Relaxed surfaces of GdSF (P4/nmm)

Miller indices refer to the conventional cell with roughly a = 3.8 Å, c = 6.8 Å. A slab's termination, or an adsorbate's site, needn't be the most stable one. Unless it was free, the lattice is the bulk crystal's, which may come from another functional.

A (001) slab (8 F, 8 Gd and 8 S atoms), relaxed in r2SCAN:
24
Lattice="3.8356 0 0 0 7.6711 0 0 0 27.088" pbc="T T F"
S 0.959 0.959 7.611
S 0.959 4.794 7.611
Gd 2.877 2.877 8.558
Gd 2.877 6.712 8.558
F 2.877 0.959 10.119
F 0.959 2.877 10.119
F 2.877 4.795 10.119
F 0.959 6.712 10.119
Gd 0.959 0.959 11.682
Gd 0.959 4.794 11.682
S 2.877 2.877 12.538
S 2.877 6.712 12.538
S 0.959 0.959 14.55
S 0.959 4.794 14.55
Gd 2.877 2.877 15.406
Gd 2.877 6.712 15.406
F 2.877 0.959 16.969
F 0.959 2.876 16.969
F 2.877 4.794 16.969
F 0.959 6.712 16.969
Gd 0.959 0.959 18.53
Gd 0.959 4.795 18.53
S 2.877 2.877 19.477
S 2.877 6.712 19.477
